Relaxed crystal structures

Ge5OSe4 (P63/mmc), relaxed in r2SCAN+rVV10:
{"group": "P6_3/mmc", "cell": {"a": 3.622, "c": 41.468}, "sites": [["Ge", "2c", "1/3", "2/3", 0.25], ["Ge", "4f", "1/3", "2/3", 0.0324], ["Ge", "4f", "1/3", "2/3", 0.1422], ["O", "2b", 0, 0, 0.25], ["Se", "4f", "1/3", "2/3", 0.5671], ["Se", "4f", "1/3", "2/3", 0.6769]]}

Ge5OSe4 (P-3), relaxed in r2SCAN+rVV10:
{"group": "P-3", "cell": {"a": 6.528, "c": 36.266}, "sites": [["Ge", "6g", 0.9824, 0.6226, 0.0336], ["O", "6g", 0.8978, 0.3058, 0.0165], ["Se", "2c", 0, 0, 0.1161], ["Se", "2d", "1/3", "2/3", 0.1169], ["Se", "2d", "2/3", "1/3", 0.1158], ["Ge", "6g", 0.3316, -0.001, 0.153], ["Ge", "6g", 0.6667, 0.0003, 0.2062], ["Se", "2c", 0, 0, 0.2429], ["Se", "2d", "1/3", "2/3", 0.243], ["Se", "2d", "2/3", "1/3", 0.2429], ["Se", "6g", 0.3333, 0, 0.3298], ["Ge", "6g", 0.6667, 0, 0.3665], ["Ge", "2c", 0, 0, 0.4198], ["Ge", "2d", "1/3", "2/3", 0.4198], ["Ge", "2d", "2/3", "1/3", 0.4198], ["Se", "6g", 0.3333, 0, 0.4566]]}

Ge5OSe4 (P21/m), relaxed in r2SCAN+rVV10:
{"group": "P2_1/m", "cell": {"a": 6.327, "b": 3.83, "c": 36.741, "beta": 88.98}, "sites": [["Ge", "2e", 0.2478, 0.25, 0.0197], ["Ge", "2e", 0.7481, 0.25, 0.0193], ["O", "2e", -0.0061, 0.25, 0.0448], ["O", "2e", 0.4968, 0.25, 0.0447], ["Se", "2e", 0.2368, 0.25, 0.1198], ["Se", "2e", 0.7374, 0.75, 0.1182], ["Ge", "2e", 0.5696, 0.25, 0.155], ["Ge", "2e", 0.0658, 0.75, 0.1556], ["Ge", "2e", 0.9076, 0.25, 0.2086], ["Ge", "2e", 0.4085, 0.75, 0.2084], ["Se", "2e", 0.24, 0.25, 0.245], ["Se", "2e", 0.7387, 0.75, 0.2453], ["Se", "2e", 0.5784, 0.25, 0.3311], ["Se", "2e", 0.0785, 0.75, 0.331], ["Ge", "2e", 0.9099, 0.25, 0.3675], ["Ge", "2e", 0.4099, 0.75, 0.3675], ["Ge", "2e", 0.2491, 0.25, 0.4205], ["Ge", "2e", 0.7492, 0.75, 0.4205], ["Se", "2e", 0.5806, 0.25, 0.457], ["Se", "2e", 0.0806, 0.75, 0.457]]}

Ge5OSe4 (Pnma), relaxed in r2SCAN+rVV10:
{"group": "Pnma", "cell": {"a": 10.964, "b": 18.244, "c": 4.48}, "sites": [["Ge", "4c", 0.1303, 0.25, 0.0477], ["Ge", "8d", 0.1219, 0.0446, 0.1011], ["Ge", "8d", 0.1431, 0.8315, 0.1481], ["O", "4c", 0.3032, 0.25, 0.9101], ["Se", "8d", 0.3485, 0.0563, 0.9934], ["Se", "8d", 0.3631, 0.8483, 0.9628]]}

Ge5OSe4 (P21/c), relaxed in r2SCAN+rVV10:
{"group": "P2_1/c", "cell": {"a": 36.562, "b": 3.778, "c": 6.498, "beta": 92.63}, "sites": [["Ge", "4e", 0.0287, 0.2478, 0.1324], ["Ge", "4e", 0.1551, 0.0011, 0.0859], ["Ge", "4e", 0.2081, 0.501, 0.2631], ["Ge", "4e", 0.3674, 0, 0.8022], ["Ge", "4e", 0.4203, 0.5, 0.9805], ["O", "4e", 0.0037, 0.7499, 0.126], ["Se", "4e", 0.1186, 0.5056, 0.9094], ["Se", "4e", 0.2446, 0.0014, 0.4392], ["Se", "4e", 0.331, 0.5001, 0.6262], ["Se", "4e", 0.4568, 0, 0.1565]]}

GeO (Pmn21), no spin, relaxed in r2SCAN+rVV10:
{"group": "Pmn2_1", "cell": {"a": 2.962, "b": 4.49, "c": 4.608}, "sites": [["Ge", "2a", 0, 0.2353, 0], ["O", "2a", 0, 0.9878, 0.66]]}

Ge5OSe4 (P-3), relaxed in r2SCAN+rVV10:
{"group": "P-3", "cell": {"a": 6.627, "c": 35.267}, "sites": [["Ge", "6g", 0.9762, 0.6186, 0.0343], ["O", "6g", 0.8969, 0.3077, 0.0165], ["Se", "2c", 0, 0, 0.1144], ["Se", "2d", "1/3", "2/3", 0.1159], ["Se", "2d", "2/3", "1/3", 0.1141], ["Ge", "6g", 0.3316, 0.0007, 0.1525], ["Se", "6g", 0.6664, -0.0005, 0.2214], ["Ge", "2c", 0, 0, 0.2593], ["Ge", "2d", "1/3", "2/3", 0.2594], ["Ge", "2d", "2/3", "1/3", 0.2592], ["Se", "6g", 0.3333, -0.0001, 0.3288], ["Ge", "6g", 0.6667, 0, 0.3667], ["Se", "2c", 0, 0, 0.4355], ["Se", "2d", "1/3", "2/3", 0.4355], ["Se", "2d", "2/3", "1/3", 0.4355], ["Ge", "6g", 0.3333, 0, 0.4725]]}

Ge5OSe4 (C2), relaxed in r2SCAN+rVV10:
{"group": "C2", "cell": {"a": 73.945, "b": 3.768, "c": 6.426, "beta": 92.26}, "sites": [["Ge", "4c", 0.0397, 0.0012, 0.0205], ["Ge", "4c", 0.0397, 0.5012, 0.5205], ["Ge", "4c", 0.0658, 0.0012, 0.3701], ["Ge", "4c", 0.0658, 0.5012, 0.8701], ["Ge", "4c", 0.1452, 0.0003, 0.4112], ["Ge", "4c", 0.1452, 0.5021, 0.9112], ["Ge", "4c", 0.1714, 0.0024, 0.7614], ["Ge", "4c", 0.1714, 0.5, 0.2617], ["Ge", "4c", 0.2342, 0.2154, 0.8684], ["Ge", "4c", 0.2343, 0.2179, 0.3674], ["O", "4c", 0.2424, -0.0523, 0.621], ["O", "4c", 0.2426, -0.0522, 0.1221], ["Se", "4c", 0.0215, 0.0012, 0.6786], ["Se", "4c", 0.0215, 0.5012, 0.1786], ["Se", "4c", 0.084, 0.5013, 0.212], ["Se", "4c", 0.084, 1.0011, 0.712], ["Se", "4c", 0.127, 0.0024, 0.0693], ["Se", "4c", 0.127, 0.5, 0.5693], ["Se", "4c", 0.1896, -0.0032, 0.1033], ["Se", "4c", 0.1896, 0.5055, 0.6029]]}

Ge5OSe4 (P-3), relaxed in r2SCAN:
{"group": "P-3", "cell": {"a": 6.549, "c": 38.139}, "sites": [["Ge", "6g", 0.981, 0.6209, 0.0319], ["O", "6g", 0.8968, 0.3056, 0.0153], ["Se", "2c", 0, 0, 0.1199], ["Se", "2d", "1/3", "2/3", 0.1202], ["Se", "2d", "2/3", "1/3", 0.1197], ["Ge", "6g", 0.3324, -0.0008, 0.1548], ["Ge", "6g", 0.6667, 0, 0.2066], ["Se", "2c", 0, 0, 0.2414], ["Se", "2d", "1/3", "2/3", 0.2415], ["Se", "2d", "2/3", "1/3", 0.2414], ["Se", "6g", 0.3333, 0, 0.3325], ["Ge", "6g", 0.6667, 0, 0.4192], ["Ge", "2c", 0, 0, 0.3674], ["Ge", "2d", "1/3", "2/3", 0.3674], ["Ge", "2d", "2/3", "1/3", 0.3674], ["Se", "6g", 0.3333, 0, 0.4541]]}

Ge5OSe4 (P21/c), relaxed in r2SCAN:
{"group": "P2_1/c", "cell": {"a": 35.521, "b": 4.68, "c": 11.148, "beta": 92.75}, "sites": [["Ge", "4e", 0.0213, 0.0595, 0.3465], ["Ge", "4e", 0.0471, 0.0543, 0.0937], ["Ge", "4e", 0.0968, 0.621, 0.3038], ["Ge", "4e", 0.1541, 0.1006, 0.0737], ["Ge", "4e", 0.2065, 0.6084, 0.3265], ["Ge", "4e", 0.2601, 0.1143, 0.0902], ["Ge", "4e", 0.3132, 0.6173, 0.3436], ["Ge", "4e", 0.3667, 0.1187, 0.1068], ["Ge", "4e", 0.4199, 0.6198, 0.3602], ["Ge", "4e", 0.4733, 0.1202, 0.1233], ["O", "4e", 0.0132, 0.2388, 0.6947], ["O", "4e", 0.0605, 0.5977, 0.7542], ["Se", "4e", 0.0987, 0.0534, 0.5863], ["Se", "4e", 0.1528, 0.5338, 0.7947], ["Se", "4e", 0.2063, 0.026, 0.6042], ["Se", "4e", 0.2595, 0.5227, 0.8123], ["Se", "4e", 0.3131, 0.0193, 0.6212], ["Se", "4e", 0.3664, 0.5176, 0.8291], ["Se", "4e", 0.4199, 0.0166, 0.6378], ["Se", "4e", 0.4733, 0.5162, 0.8457]]}
